Relaxed structures: P4/mbm Ta3B2(111) on Pm-3m BaSnO3(110)

2 cells of Ta3B2(111) on 4 of BaSnO3(110), with [10-1] along [1-11]; the film is strained by +3.8% and −2.8% in the plane and −0.2% along its normal. The learned potential PET-MAD placed the film on the substrate, for up to three pairs of terminations. DFT then relaxed up to 6 Å on each side of the interface, with the rest of the substrate held and the rest of the film rigid, and the same atoms of each slab alone.

The strained slab of P4/mbm Ta3B2(111) alone (40 B and 60 Ta atoms), relaxed in r2SCAN+rVV10:
100
Lattice="4.1233 5.8312 0 -12.3698 5.8312 0 0 0 25.6" pbc="T T F"
B 1.633 4.416 6.633
B -4.152 5.668 6.632
B -4.552 7.331 6.633
B -10.337 8.583 6.632
Ta -2.363 7.056 6.961
Ta -8.548 9.972 6.961
B -0.102 7.717 7.134
B -6.287 10.633 7.134
Ta 0.612 0.964 7.617
Ta -5.573 3.88 7.617
Ta -0.408 5.198 7.619
Ta -6.593 8.113 7.619
Ta -2.916 3.909 7.728
Ta 1.953 6.519 7.719
Ta -9.101 6.824 7.728
Ta -4.232 9.435 7.719
B -0.945 2.758 8.46
B -7.13 5.673 8.46
Ta 1.396 3.455 8.763
Ta -4.789 6.37 8.763
B 3.318 5.03 9.049
B -2.394 6.009 9.041
B -2.867 7.946 9.049
B -8.579 8.925 9.041
Ta -0.548 7.562 9.463
Ta -6.733 10.477 9.463
B -2.334 2.394 9.588
B -8.519 5.31 9.588
Ta -0.318 1.313 10.335
Ta -6.503 4.228 10.335
Ta -3.776 4.316 10.334
Ta -1.057 4.407 10.338
Ta 1.377 5.777 10.338
Ta -9.961 7.232 10.335
Ta -7.242 7.322 10.338
Ta -4.808 8.692 10.338
B 0.953 3.314 11.119
B -5.232 6.229 11.119
Ta -2.883 6.908 11.276
Ta -9.068 9.823 11.276
B -5.143 2.622 11.659
B -11.328 5.537 11.659
B -0.555 6.541 11.661
B -6.739 9.457 11.661
Ta -2.809 2.263 12.036
Ta -8.994 5.178 12.036
B -0.471 2.933 12.223
B -6.656 5.848 12.223
Ta -0.888 0.471 12.962
Ta -7.073 3.386 12.962
Ta -4.646 4.755 12.966
Ta -1.917 4.847 12.963
Ta 0.808 4.939 12.961
Ta -10.831 7.67 12.966
Ta -8.102 7.763 12.963
Ta -5.377 7.855 12.961
B -3.363 6.759 13.705
B -9.548 9.675 13.705
Ta -1.024 7.433 13.88
Ta -7.209 10.348 13.88
B -3.275 3.15 14.26
B -9.46 6.066 14.26
B 1.319 7.077 14.26
B -4.866 9.993 14.26
Ta -0.941 2.79 14.645
Ta -7.126 5.706 14.645
B 1.393 3.465 14.836
B -4.792 6.38 14.836
Ta -5.197 3.919 15.591
Ta -2.776 5.292 15.593
Ta -0.047 5.381 15.596
Ta 2.678 5.468 15.581
Ta -11.382 6.835 15.591
Ta -8.961 8.207 15.593
Ta -6.232 8.296 15.596
Ta -3.507 8.384 15.581
B -1.484 7.29 16.299
B -7.669 10.206 16.299
Ta -3.265 2.137 16.447
Ta -9.45 5.052 16.447
B -0.94 1.746 16.88
B -1.439 3.709 16.9
B -7.125 4.662 16.88
B -7.624 6.625 16.9
Ta 0.923 3.322 17.219
Ta -5.262 6.238 17.219
B -2.911 6.923 17.473
B -9.096 9.838 17.473
Ta -5.729 3.046 18.116
Ta -0.888 5.866 18.138
Ta -11.914 5.962 18.116
Ta -7.073 8.781 18.138
Ta -3.334 4.448 18.308
Ta 1.833 5.909 18.287
Ta -9.519 7.364 18.308
Ta -4.352 8.824 18.287
B -3.656 2.025 18.807
B -9.841 4.941 18.807
Ta -1.421 2.633 18.934
Ta -7.605 5.548 18.934
